Relaxed crystal structures

Sc3AlO6 (Cmc21), relaxed in PBE:
{"group": "Cmc2_1", "cell": {"a": 8.321, "b": 10.475, "c": 5.101}, "sites": [["Sc", "8b", 0.1925, 0.1036, 0], ["Sc", "4a", 0, 0.4001, 0.0573], ["Al", "4a", 0, 0.1977, 0.4715], ["O", "8b", 0.3382, 0.0228, 0.2785], ["O", "8b", 0.1596, 0.2703, 0.2937], ["O", "4a", 0, 0.2132, 0.8167], ["O", "4a", 0, 0.043, 0.3262]]}

Y3AlO6 (Cmc21), relaxed in PBE:
{"group": "Cmc2_1", "cell": {"a": 8.873, "b": 11.125, "c": 5.384}, "sites": [["Y", "8b", 0.1931, 0.1061, 0], ["Y", "4a", 0, 0.3973, 0.0455], ["Al", "4a", 0, 0.1944, 0.4633], ["O", "8b", 0.3396, 0.0158, 0.2712], ["O", "8b", 0.1533, 0.2625, 0.2991], ["O", "4a", 0, 0.2131, 0.7921], ["O", "4a", 0, 0.0453, 0.3362]]}
